Relaxed structures from a DFT study of Ga on Zn's site next to Li on Zn's site in InGaZnO4 (P2/m)

They can include metastable forms and reference structures, such as a clean host or a free molecule. Learned potentials proposed many of the starting structures, and made any amorphous part.

A periodic cell (Ga25In24LiO96Zn22, charge +1, net moment 1 μB), relaxed in HSE06:
168
Lattice="-9.4983 3.2922 -8.6329 -2.0037 -9.8765 8.6329 -7.7547 6.5843 8.6329" pbc="T T T"
O -11.449 4.929 -5.435
O -8.612 3.289 -5.325
In -10.472 0.003 -4.263
In -7.637 1.631 -4.31
In -10.499 3.298 -4.28
O -6.643 -0.002 -3.31
O -12.403 3.295 -3.3
O -9.542 -1.66 -3.17
O -9.549 1.663 -3.165
Ga -15.357 8.228 -1.474
Zn -12.438 0.003 -1.304
Zn -6.688 -0.003 -1.323
Zn -12.444 3.298 -1.307
Zn -6.697 3.29 -1.33
Zn -12.457 6.597 -1.314
Ga -9.546 -1.652 -1.224
Ga -9.552 1.65 -1.218
Ga -3.8 1.644 -1.242
Ga -9.56 4.942 -1.233
O -4.7 -0.008 -1.055
O -10.458 -3.309 -1.041
O -10.456 -0.004 -1.04
O -10.466 3.297 -1.039
O -7.701 -1.65 -0.911
O -7.705 1.643 -0.916
O -13.463 1.65 -0.93
O -13.461 4.955 -0.948
O -9.54 -4.951 0.92
O -9.54 -1.651 0.931
O -3.741 -1.641 0.886
O -9.545 1.648 0.932
O -3.791 1.635 0.916
O -9.55 4.938 0.921
O -15.305 4.96 0.868
O -12.543 -3.307 1.035
O -6.775 -3.3 1.049
O -12.543 0.002 1.034
O -1.063 -0.03 1.01
O -12.517 6.581 1.023
O -6.778 0.001 1.053
O -12.544 3.299 1.052
O -6.795 3.29 1.059
Ga -7.691 -4.94 1.238
Ga -13.446 -1.65 1.225
Ga -7.691 -1.649 1.24
Ga -7.701 1.641 1.242
Ga -13.457 1.65 1.24
Ga -13.48 4.945 1.229
O -15.281 8.192 1.197
Zn -10.605 -6.545 1.334
Zn -10.562 -3.294 1.321
Zn -4.789 -3.291 1.301
Ga -1.932 -1.67 1.331
Zn -10.563 -0.001 1.33
Zn -4.801 -0.009 1.336
Zn -10.565 3.294 1.34
Li -16.359 6.493 1.388
O -7.697 -4.952 3.179
O -13.436 -1.651 3.176
O -1.94 -1.66 3.221
O -7.695 -1.645 3.187
O -13.46 1.636 3.191
O -7.723 1.643 3.204
O -13.456 4.949 3.174
O -7.731 4.918 3.186
O -13.432 8.236 3.199
O -10.607 -3.304 3.307
O -4.832 -3.289 3.294
O -10.611 0.001 3.315
O -4.852 -0.001 3.327
O -16.372 3.287 3.31
O -10.577 3.292 3.338
O -4.846 3.269 3.292
O -16.371 6.598 3.311
O -10.6 6.59 3.324
In -15.36 -1.648 4.229
In -6.748 -6.577 4.334
In -9.626 -4.942 4.314
In -3.877 -4.927 4.339
In -12.504 -3.295 4.325
In -6.749 -3.291 4.29
In -9.628 -1.652 4.297
In -3.881 -1.648 4.345
In -12.511 -0.005 4.322
In -6.751 -0.001 4.339
In -15.383 1.645 4.321
In -9.64 1.636 4.348
In -3.885 1.649 4.349
In -12.514 3.294 4.29
In -6.762 3.269 4.261
In -9.631 4.945 4.348
In -15.388 4.955 4.28
In -12.502 6.582 4.331
O -8.659 -6.591 5.315
O -2.901 -6.581 5.326
O -14.418 -3.261 5.329
O -8.647 -3.297 5.307
O -2.896 -3.29 5.337
O -14.427 -0.031 5.334
O -8.658 -0.013 5.316
O -14.412 3.3 5.305
O -5.798 -8.224 5.443
O -11.551 -4.933 5.449
O -5.807 -4.927 5.443
O -5.807 -1.658 5.443
O -11.553 -1.649 5.437
O -11.58 1.649 5.434
O -8.636 3.296 5.416
O -11.567 4.93 5.434
O -17.319 1.607 5.451
O -5.824 1.678 5.472
Zn -2.944 -6.589 7.318
Zn -8.696 -3.294 7.288
Zn -14.466 -0.018 7.322
Zn -8.689 -0.011 7.306
Zn -14.45 3.294 7.289
Zn -8.689 6.595 7.296
Ga -5.809 -4.936 7.391
Ga -11.56 -1.648 7.379
Ga -5.807 -1.642 7.394
Ga -17.303 1.631 7.396
Ga -11.56 1.652 7.375
Ga -8.706 3.301 7.365
Ga -11.559 4.932 7.38
O -9.673 1.716 7.539
Ga -5.82 1.655 7.454
O -6.718 -6.585 7.588
O -12.478 -3.283 7.58
O -6.722 -3.292 7.605
O -12.468 0.002 7.577
O -6.726 -0.002 7.563
O -12.47 3.293 7.596
O -6.808 3.359 7.566
O -9.674 4.883 7.551
O -3.958 -8.244 7.696
O -9.713 -4.934 7.711
O -3.965 -4.942 7.705
O -9.715 -1.646 7.706
O -18.201 -0.06 7.657
O -15.462 1.641 7.702
O -15.621 -1.659 7.792
O -11.49 1.646 9.507
O -8.832 3.292 9.528
O -5.794 -4.941 9.568
O -11.55 -1.641 9.557
O -5.801 -1.623 9.551
O -14.519 -0.006 9.642
O -8.807 0.04 9.626
O -8.807 -3.285 9.705
Ga -3.962 -8.238 9.888
Zn -6.815 -6.592 9.934
Ga -9.711 -4.94 9.86
Zn -6.813 -3.278 9.917
Ga -15.371 -1.656 9.917
Ga -9.705 -1.626 9.851
Zn -12.546 -3.295 9.97
Zn -12.535 0.016 9.955
Zn -6.809 0.038 9.954
Ga -9.682 1.667 9.96
O -9.708 -1.605 11.802
O -6.845 -3.277 11.912
O -12.603 0.021 11.94
O -9.692 1.668 11.851
In -8.769 -3.271 12.842
In -11.632 -1.633 12.946
In -8.749 0 12.986
O -10.624 -3.28 13.941
O -7.817 -4.933 13.957

A periodic cell (Ga25In24LiO96Zn22), relaxed in HSE06:
168
Lattice="-9.4983 3.2922 -8.6329 -2.0037 -9.8765 8.6329 -7.7547 6.5843 8.6329" pbc="T T T"
O -11.448 4.918 -5.444
O -8.616 3.294 -5.338
In -7.636 1.63 -4.362
In -10.471 0 -4.269
In -10.494 3.295 -4.293
O -6.643 0.003 -3.324
O -12.396 3.285 -3.302
O -9.548 -1.662 -3.168
O -9.547 1.662 -3.171
Zn -12.441 -0.003 -1.303
Zn -6.69 0.008 -1.343
Ga -3.809 1.651 -1.256
Zn -12.442 3.296 -1.309
Zn -6.697 3.288 -1.342
Zn -12.434 6.583 -1.324
Ga -9.546 -1.646 -1.226
Ga -9.543 1.653 -1.227
Ga -9.544 4.938 -1.24
Ga -15.321 8.229 -1.175
O -10.466 -3.291 -1.031
O -10.456 0.004 -1.034
O -4.704 -0.003 -1.047
O -10.458 3.297 -1.032
O -13.46 4.946 -0.953
O -7.7 -1.637 -0.913
O -13.467 1.646 -0.925
O -7.702 1.646 -0.913
O -9.54 -4.951 0.927
O -9.538 -1.649 0.934
O -3.746 -1.641 0.885
O -9.538 1.65 0.944
O -3.798 1.647 0.934
O -9.536 4.94 0.943
O -15.301 4.955 0.87
O -15.295 8.21 0.868
O -12.549 -3.304 1.044
O -6.776 -3.292 1.05
O -12.546 -0.004 1.04
O -1.059 -0.033 1.005
O -12.541 3.297 1.042
O -12.54 6.586 1.032
O -6.783 0.009 1.07
O -6.79 3.296 1.067
Ga -7.695 -4.94 1.233
Ga -13.459 -1.653 1.248
Ga -7.691 -1.644 1.244
Ga -13.458 1.65 1.236
Ga -13.478 4.949 1.222
Zn -10.554 -6.628 1.308
Zn -10.561 -3.304 1.315
Zn -4.791 -3.291 1.304
Ga -1.931 -1.668 1.322
Zn -10.561 0 1.326
Zn -4.801 -0.005 1.326
Ga -7.696 1.652 1.269
Zn -10.562 3.298 1.335
Li -16.292 6.584 1.369
O -7.697 -4.939 3.181
O -1.944 -1.665 3.216
O -13.458 -1.65 3.192
O -7.696 -1.644 3.192
O -13.455 1.646 3.182
O -7.71 1.666 3.228
O -13.458 4.94 3.17
O -7.711 4.92 3.23
O -13.454 8.238 3.169
O -10.605 -3.297 3.304
O -4.834 -3.291 3.298
O -10.607 0 3.313
O -4.847 -0.01 3.32
O -16.371 3.29 3.299
O -10.584 3.294 3.333
O -4.859 3.288 3.339
O -16.383 6.585 3.308
O -10.605 6.588 3.309
In -6.758 -6.586 4.304
In -9.629 -4.946 4.304
In -3.881 -4.933 4.339
In -12.503 -3.297 4.306
In -6.751 -3.294 4.3
In -9.629 -1.653 4.307
In -3.879 -1.652 4.343
In -15.387 -1.648 4.346
In -12.51 -0.004 4.308
In -6.75 0.001 4.33
In -9.637 1.639 4.341
In -3.882 1.64 4.339
In -15.383 1.651 4.308
In -12.515 3.298 4.294
In -9.637 4.948 4.34
In -15.392 4.958 4.271
In -12.512 6.591 4.293
In -6.749 3.29 4.375
O -8.662 -6.598 5.301
O -2.904 -6.584 5.325
O -14.39 -3.299 5.318
O -8.652 -3.299 5.312
O -2.895 -3.295 5.338
O -14.402 0.008 5.321
O -8.658 -0.013 5.319
O -14.415 3.308 5.301
O -5.806 -8.225 5.43
O -11.55 -4.935 5.444
O -5.809 -4.936 5.439
O -5.805 -1.66 5.443
O -11.555 -1.649 5.438
O -17.303 1.647 5.448
O -11.577 1.65 5.43
O -8.672 3.293 5.422
O -11.576 4.942 5.428
O -5.809 1.637 5.474
Zn -2.948 -6.587 7.317
Zn -8.698 -3.302 7.3
Zn -14.447 0.001 7.311
Zn -8.692 -0.019 7.309
Zn -14.453 3.302 7.284
Zn -8.693 6.6 7.307
Ga -5.813 -4.943 7.391
Ga -5.812 -1.656 7.395
Ga -11.553 -1.65 7.382
Ga -17.307 1.648 7.397
Ga -11.558 1.654 7.373
Ga -8.708 3.292 7.374
Ga -11.56 4.936 7.371
Ga -5.825 1.642 7.458
O -6.831 3.29 7.514
O -6.723 -6.587 7.581
O -12.456 -3.294 7.594
O -6.723 -3.299 7.595
O -18.232 0.015 7.582
O -12.451 0.005 7.583
O -6.73 -0.021 7.58
O -9.677 1.704 7.554
O -12.47 3.295 7.587
O -9.68 4.879 7.554
O -3.974 -8.235 7.703
O -9.708 -4.944 7.705
O -3.971 -4.943 7.704
O -15.46 -1.652 7.672
O -9.712 -1.652 7.705
O -15.461 1.657 7.7
O -11.499 1.648 9.513
O -8.837 3.292 9.526
O -5.803 -4.944 9.566
O -11.545 -1.641 9.564
O -5.806 -1.642 9.566
O -8.814 0.031 9.639
O -8.803 -3.293 9.698
O -14.539 -0.002 9.655
Ga -3.96 -8.246 9.879
Ga -9.705 -4.941 9.907
Ga -15.476 -1.652 9.853
Ga -9.705 -1.638 9.878
Zn -12.559 0.01 9.942
Zn -6.809 0.039 9.945
Zn -6.818 -6.586 9.982
Zn -12.57 -3.29 9.951
Zn -6.818 -3.292 9.965
Ga -9.685 1.667 9.954
O -9.697 -1.632 11.823
O -9.699 1.664 11.849
O -12.602 0.019 11.933
O -6.862 -3.3 11.956
In -11.634 -1.637 12.932
In -8.756 -3.295 12.966
In -8.751 -0.003 12.974
O -10.662 -3.275 13.949
O -7.816 -4.938 14.109

A periodic cell (Ga25In24LiO96Zn22, charge +1, net moment 1 μB), relaxed in DD-r2SCAN (24.7% exact exchange):
168
Lattice="-9.4467 3.2725 -8.5453 -1.9887 -9.8174 8.5453 -7.7065 6.545 8.5453" pbc="T T T"
O -11.385 4.9 -5.382
O -8.565 3.269 -5.274
In -7.596 1.622 -4.262
In -10.414 0.003 -4.218
In -10.441 3.278 -4.236
O -6.607 -0.003 -3.271
O -12.333 3.277 -3.262
O -9.489 -1.651 -3.133
O -9.497 1.654 -3.128
Ga -15.268 8.178 -1.457
Zn -12.366 0.005 -1.283
Zn -6.649 -0.003 -1.3
Zn -12.373 3.281 -1.284
Zn -6.659 3.271 -1.307
Zn -12.385 6.562 -1.293
Ga -9.493 -1.643 -1.206
Ga -9.501 1.641 -1.199
Ga -3.781 1.635 -1.223
Ga -9.508 4.914 -1.215
O -10.398 -3.29 -1.026
O -10.396 -0.005 -1.025
O -4.674 -0.007 -1.039
O -10.407 3.278 -1.024
O -7.659 -1.64 -0.902
O -13.388 1.642 -0.922
O -7.663 1.634 -0.907
O -13.387 4.928 -0.94
O -9.482 -4.921 0.913
O -9.484 -1.641 0.924
O -3.717 -1.631 0.878
O -9.49 1.639 0.924
O -3.769 1.626 0.908
O -15.217 4.931 0.864
O -9.495 4.91 0.912
O -12.471 -3.287 1.02
O -6.736 -3.28 1.035
O -12.472 0.004 1.02
O -6.739 0.001 1.038
O -1.06 -0.027 0.995
O -12.474 3.281 1.038
O -6.757 3.271 1.045
O -12.445 6.541 1.012
Ga -7.644 -4.91 1.22
Ga -13.367 -1.638 1.207
Ga -7.645 -1.639 1.222
Ga -13.379 1.642 1.222
Ga -7.656 1.631 1.223
Ga -13.401 4.917 1.213
O -15.199 8.141 1.191
Zn -10.549 -6.501 1.313
Zn -10.503 -3.273 1.3
Zn -4.762 -3.271 1.281
Ga -1.918 -1.659 1.311
Zn -10.504 0 1.308
Zn -4.775 -0.009 1.314
Zn -10.507 3.276 1.319
Li -16.27 6.452 1.371
O -7.652 -4.922 3.145
O -13.355 -1.641 3.14
O -13.377 4.92 3.141
O -7.649 -1.634 3.151
O -1.928 -1.649 3.186
O -13.382 1.627 3.156
O -7.678 1.632 3.167
O -7.687 4.889 3.15
O -13.357 8.187 3.163
O -10.546 -3.284 3.27
O -4.803 -3.269 3.257
O -10.549 0.002 3.278
O -4.823 0 3.29
O -4.817 3.249 3.253
O -16.278 3.266 3.274
O -10.515 3.274 3.301
O -16.277 6.56 3.276
O -10.538 6.551 3.289
In -6.709 -3.271 4.246
In -15.271 -1.637 4.179
In -12.441 3.275 4.248
In -6.722 3.25 4.212
In -15.298 4.926 4.237
In -6.709 -6.538 4.29
In -9.57 -4.913 4.271
In -3.853 -4.898 4.297
In -12.431 -3.275 4.282
In -9.572 -1.642 4.254
In -3.857 -1.637 4.302
In -12.438 -0.004 4.279
In -6.711 0 4.296
In -15.293 1.635 4.28
In -9.583 1.627 4.303
In -3.862 1.64 4.305
In -9.574 4.917 4.305
In -12.43 6.543 4.287
O -8.608 -6.551 5.266
O -2.884 -6.541 5.278
O -8.596 -3.276 5.257
O -2.878 -3.27 5.287
O -14.335 -3.239 5.277
O -14.343 -0.032 5.282
O -8.607 -0.012 5.267
O -14.328 3.281 5.255
O -5.765 -8.174 5.391
O -11.484 -4.903 5.398
O -5.773 -4.896 5.391
O -11.485 -1.638 5.385
O -5.773 -1.648 5.391
O -17.22 1.594 5.4
O -11.512 1.64 5.382
O -5.79 1.671 5.418
O -8.582 3.277 5.364
O -11.499 4.902 5.383
Zn -8.643 -3.273 7.222
Zn -8.637 -0.009 7.24
Zn -14.362 3.274 7.224
Zn -8.634 6.556 7.232
Zn -2.923 -6.548 7.253
Ga -5.775 -4.905 7.321
Ga -11.493 -1.637 7.311
Ga -5.773 -1.63 7.324
Zn -14.379 -0.021 7.255
Ga -17.202 1.62 7.327
Ga -11.491 1.642 7.306
Ga -8.65 3.282 7.296
Ga -11.49 4.904 7.312
Ga -5.787 1.65 7.381
O -6.677 -6.544 7.516
O -12.405 -3.263 7.507
O -6.681 -3.27 7.532
O -12.394 0.003 7.504
O -6.684 0.002 7.489
O -9.615 1.707 7.466
O -12.394 3.274 7.523
O -6.764 3.342 7.492
O -9.616 4.853 7.476
O -3.935 -8.193 7.617
O -9.657 -4.904 7.632
O -3.942 -4.911 7.626
O -9.659 -1.636 7.627
O -18.09 -0.064 7.589
O -15.371 1.63 7.623
O -15.53 -1.649 7.719
O -11.418 1.636 9.412
O -8.776 3.273 9.429
O -5.756 -4.909 9.474
O -11.48 -1.63 9.46
O -5.763 -1.611 9.455
O -14.433 -0.005 9.543
O -8.753 0.04 9.524
O -8.754 -3.265 9.604
Ga -9.645 -1.616 9.746
Ga -3.936 -8.187 9.781
Zn -6.775 -6.552 9.822
Ga -9.651 -4.91 9.753
Zn -6.773 -3.256 9.807
Ga -15.278 -1.646 9.808
Zn -12.461 0.018 9.847
Zn -6.769 0.038 9.847
Zn -12.473 -3.274 9.862
Ga -9.62 1.657 9.852
O -9.649 -1.593 11.68
O -9.631 1.658 11.729
O -6.801 -3.254 11.785
O -12.527 0.021 11.817
In -8.714 -3.251 12.708
In -11.561 -1.623 12.817
In -8.695 0 12.857
O -7.766 -4.902 13.813
O -10.555 -3.26 13.805

A periodic cell (Ga25In24LiO96Zn22), relaxed in DD-r2SCAN (24.7% exact exchange):
168
Lattice="-9.4467 3.2725 -8.5453 -1.9887 -9.8174 8.5453 -7.7065 6.545 8.5453" pbc="T T T"
O -11.384 4.889 -5.394
O -8.57 3.276 -5.288
In -7.595 1.621 -4.321
In -10.436 3.275 -4.25
In -10.414 0.001 -4.226
O -6.609 0.003 -3.288
O -12.327 3.266 -3.267
O -9.494 -1.652 -3.135
O -9.493 1.653 -3.137
Zn -12.369 -0.002 -1.283
Zn -6.651 0.007 -1.322
Zn -12.371 3.277 -1.289
Zn -6.658 3.268 -1.32
Zn -12.362 6.544 -1.305
Ga -9.494 -1.637 -1.21
Ga -9.492 1.643 -1.21
Ga -3.79 1.641 -1.237
Ga -9.493 4.909 -1.222
Ga -15.236 8.177 -1.165
O -10.406 -3.273 -1.02
O -10.396 0.003 -1.022
O -4.678 -0.003 -1.034
O -10.4 3.278 -1.02
O -7.658 -1.628 -0.906
O -13.392 1.636 -0.919
O -7.66 1.635 -0.905
O -13.386 4.917 -0.947
O -9.485 -4.923 0.917
O -9.482 -1.64 0.924
O -3.721 -1.632 0.874
O -9.483 1.64 0.933
O -3.775 1.637 0.922
O -15.214 4.926 0.862
O -9.481 4.911 0.931
O -15.208 8.161 0.86
O -12.477 -3.283 1.028
O -6.737 -3.273 1.034
O -12.475 -0.003 1.024
O -1.053 -0.032 0.989
O -12.471 3.279 1.025
O -6.752 3.277 1.048
O -12.469 6.547 1.015
O -6.744 0.008 1.053
Ga -7.65 -4.911 1.213
Ga -13.38 -1.642 1.227
Ga -7.645 -1.634 1.223
Ga -13.38 1.642 1.216
Ga -7.651 1.642 1.246
Ga -13.4 4.921 1.203
Zn -10.496 -6.587 1.286
Zn -10.502 -3.284 1.292
Zn -4.765 -3.271 1.281
Ga -1.916 -1.657 1.3
Zn -10.502 0 1.302
Zn -4.774 -0.006 1.302
Zn -10.505 3.279 1.31
Li -16.201 6.545 1.348
O -7.652 -4.91 3.144
O -13.377 1.637 3.145
O -13.378 4.912 3.134
O -13.375 8.189 3.133
O -1.932 -1.655 3.18
O -13.38 -1.639 3.154
O -7.651 -1.634 3.154
O -7.665 1.656 3.188
O -7.666 4.891 3.19
O -10.544 -3.277 3.265
O -4.806 -3.271 3.259
O -10.546 0 3.273
O -4.818 -0.01 3.279
O -16.277 3.269 3.26
O -10.523 3.275 3.292
O -4.83 3.269 3.297
O -16.289 6.546 3.27
O -10.544 6.549 3.27
In -12.442 3.279 4.249
In -15.302 4.928 4.224
In -12.439 6.552 4.249
In -6.718 -6.546 4.26
In -9.572 -4.916 4.26
In -3.858 -4.903 4.295
In -12.43 -3.277 4.26
In -6.711 -3.274 4.254
In -15.297 -1.638 4.299
In -9.573 -1.643 4.262
In -3.856 -1.642 4.297
In -12.437 -0.003 4.263
In -6.71 0.001 4.282
In -15.293 1.641 4.262
In -9.58 1.63 4.292
In -3.859 1.631 4.291
In -6.71 3.271 4.325
In -9.581 4.919 4.292
O -14.33 3.289 5.249
O -8.611 -6.558 5.25
O -2.887 -6.545 5.274
O -14.306 -3.279 5.265
O -8.6 -3.279 5.26
O -2.878 -3.275 5.287
O -14.318 0.009 5.268
O -8.607 -0.011 5.266
O -5.772 -8.176 5.377
O -11.483 -4.905 5.39
O -5.776 -4.906 5.385
O -11.488 -1.639 5.383
O -5.771 -1.65 5.389
O -17.203 1.637 5.393
O -11.508 1.641 5.376
O -5.775 1.628 5.416
O -8.621 3.274 5.365
O -11.508 4.913 5.375
Zn -2.927 -6.548 7.25
Zn -8.644 -3.281 7.233
Zn -14.36 0 7.243
Zn -8.639 -0.017 7.24
Zn -14.364 3.282 7.217
Zn -8.64 6.56 7.239
Ga -5.78 -4.912 7.321
Ga -11.487 -1.639 7.311
Ga -5.778 -1.644 7.323
Ga -17.206 1.637 7.325
Ga -11.489 1.644 7.302
Ga -8.653 3.272 7.301
Ga -11.491 4.907 7.301
Ga -5.791 1.636 7.381
O -6.789 3.27 7.433
O -6.682 -6.547 7.507
O -12.383 -3.273 7.519
O -6.682 -3.278 7.52
O -18.124 0.014 7.505
O -12.378 0.005 7.507
O -6.689 -0.018 7.503
O -9.62 1.695 7.478
O -12.394 3.276 7.512
O -9.622 4.849 7.478
O -3.95 -8.186 7.622
O -9.652 -4.914 7.625
O -3.947 -4.913 7.623
O -15.371 -1.642 7.59
O -9.656 -1.642 7.624
O -15.371 1.647 7.619
O -11.426 1.638 9.416
O -8.781 3.273 9.426
O -5.765 -4.913 9.467
O -11.475 -1.63 9.467
O -5.769 -1.631 9.468
O -8.76 0.03 9.535
O -8.749 -3.273 9.592
O -14.453 -0.003 9.552
Ga -15.383 -1.642 9.747
Ga -3.933 -8.196 9.77
Ga -9.644 -4.911 9.795
Zn -12.496 -3.269 9.84
Ga -9.644 -1.628 9.77
Zn -12.486 0.011 9.832
Zn -6.77 0.039 9.835
Ga -9.623 1.656 9.845
Zn -6.777 -6.546 9.869
Zn -6.777 -3.271 9.853
O -9.637 -1.622 11.698
O -9.638 1.654 11.725
O -6.818 -3.28 11.828
O -12.526 0.02 11.807
In -8.701 -3.274 12.831
In -11.563 -1.627 12.799
In -8.697 -0.002 12.841
O -10.596 -3.256 13.809
O -7.767 -4.908 13.964

A periodic cell (Ga25In24LiO96Zn22), relaxed in r2SCAN:
168
Lattice="-9.5138 3.2959 -8.5977 -2.0024 -9.8877 8.5977 -7.7605 6.5918 8.5977" pbc="T T T"
O -11.466 4.924 -5.43
O -8.631 3.3 -5.328
In -10.488 0.001 -4.255
In -7.649 1.632 -4.347
In -10.51 3.298 -4.278
O -6.655 0.004 -3.301
O -12.414 3.289 -3.28
O -9.561 -1.664 -3.152
O -9.56 1.665 -3.154
Zn -12.456 -0.002 -1.289
Zn -6.699 0.008 -1.327
Zn -12.459 3.3 -1.295
Zn -6.706 3.292 -1.326
Zn -12.45 6.591 -1.309
Ga -9.563 -1.648 -1.214
Ga -9.56 1.655 -1.215
Ga -3.819 1.653 -1.24
Ga -9.561 4.944 -1.226
Ga -15.343 8.237 -1.171
O -10.485 -3.296 -1.021
O -10.475 0.004 -1.023
O -4.718 -0.002 -1.034
O -10.479 3.301 -1.021
O -7.709 -1.638 -0.91
O -13.483 1.648 -0.923
O -7.712 1.648 -0.908
O -13.477 4.952 -0.95
O -9.554 -4.957 0.92
O -9.552 -1.651 0.927
O -3.753 -1.643 0.879
O -3.805 1.65 0.925
O -9.552 1.652 0.937
O -9.551 4.946 0.935
O -15.324 4.963 0.869
O -15.318 8.218 0.867
O -12.559 -3.307 1.029
O -6.78 -3.295 1.034
O -12.557 -0.003 1.025
O -1.054 -0.031 0.99
O -12.553 3.301 1.027
O -6.794 3.3 1.049
O -12.552 6.594 1.017
O -6.787 0.008 1.054
Ga -7.702 -4.945 1.216
Ga -13.473 -1.654 1.23
Ga -7.698 -1.645 1.227
Ga -13.473 1.652 1.22
Ga -7.704 1.654 1.25
Ga -13.493 4.955 1.206
Zn -10.568 -6.634 1.291
Zn -10.576 -3.307 1.297
Zn -4.799 -3.294 1.287
Ga -1.93 -1.668 1.298
Zn -10.576 0 1.306
Zn -4.808 -0.006 1.307
Zn -10.578 3.302 1.315
Li -16.319 6.591 1.349
O -13.47 8.248 3.149
O -7.707 -4.945 3.16
O -13.475 -1.651 3.17
O -1.946 -1.666 3.194
O -7.706 -1.646 3.171
O -13.471 1.648 3.162
O -7.719 1.668 3.205
O -13.473 4.947 3.15
O -7.72 4.925 3.207
O -10.618 -3.3 3.278
O -4.84 -3.295 3.272
O -10.62 0 3.287
O -4.852 -0.01 3.292
O -16.391 3.293 3.273
O -10.597 3.298 3.305
O -4.864 3.292 3.311
O -16.403 6.593 3.282
O -10.618 6.596 3.283
In -6.765 -6.593 4.286
In -9.64 -4.951 4.285
In -3.884 -4.938 4.318
In -12.518 -3.301 4.286
In -6.758 -3.298 4.28
In -9.64 -1.655 4.288
In -3.882 -1.654 4.321
In -15.404 -1.65 4.324
In -12.525 -0.003 4.289
In -6.758 0 4.309
In -9.648 1.641 4.317
In -3.885 1.643 4.317
In -15.401 1.653 4.289
In -12.53 3.303 4.275
In -15.411 4.964 4.251
In -9.648 4.954 4.317
In -12.527 6.599 4.275
In -6.757 3.295 4.352
O -8.672 -6.605 5.289
O -2.907 -6.592 5.312
O -14.407 -3.302 5.305
O -8.661 -3.303 5.299
O -2.897 -3.298 5.325
O -14.419 0.009 5.308
O -8.668 -0.011 5.306
O -14.431 3.313 5.288
O -5.812 -8.235 5.413
O -11.563 -4.94 5.426
O -5.815 -4.942 5.421
O -11.568 -1.65 5.42
O -5.811 -1.662 5.425
O -17.324 1.649 5.429
O -11.588 1.653 5.413
O -8.684 3.297 5.403
O -11.587 4.948 5.412
O -5.814 1.639 5.452
Zn -2.948 -6.594 7.296
Zn -8.705 -3.306 7.281
Zn -14.461 0.001 7.291
Zn -8.7 -0.019 7.289
Zn -14.467 3.306 7.265
Zn -8.7 6.608 7.287
Ga -5.821 -4.947 7.369
Ga -11.569 -1.651 7.361
Ga -5.819 -1.656 7.372
Ga -17.328 1.649 7.374
Ga -5.832 1.646 7.427
Ga -11.573 1.655 7.351
Ga -8.714 3.296 7.351
Ga -11.574 4.943 7.35
O -9.686 1.703 7.536
O -6.836 3.294 7.485
O -9.688 4.888 7.536
O -6.735 -6.593 7.558
O -12.475 -3.297 7.57
O -6.734 -3.302 7.572
O -15.476 -1.654 7.64
O -18.256 0.014 7.556
O -12.471 0.005 7.558
O -6.74 -0.018 7.554
O -12.488 3.299 7.563
O -3.975 -8.243 7.672
O -9.717 -4.949 7.676
O -3.971 -4.948 7.673
O -9.721 -1.654 7.673
O -15.476 1.66 7.668
O -5.808 -4.949 9.522
O -11.558 -1.642 9.521
O -5.811 -1.644 9.523
O -11.512 1.649 9.473
O -8.832 3.296 9.484
O -8.805 -3.297 9.646
O -14.549 -0.002 9.604
O -8.815 0.029 9.588
Ga -3.959 -8.254 9.826
Ga -15.49 -1.653 9.803
Ga -9.711 -1.64 9.826
Zn -6.824 -6.593 9.926
Ga -9.711 -4.947 9.851
Zn -12.584 -3.293 9.897
Zn -6.824 -3.295 9.91
Zn -12.574 0.01 9.89
Zn -6.814 0.039 9.892
Ga -9.69 1.667 9.895
O -9.706 -1.634 11.767
O -9.706 1.665 11.791
O -6.865 -3.304 11.894
O -12.614 0.019 11.873
In -8.762 -3.297 12.909
In -11.644 -1.638 12.878
In -8.758 -0.002 12.917
O -10.671 -3.28 13.901
O -7.82 -4.942 14.053
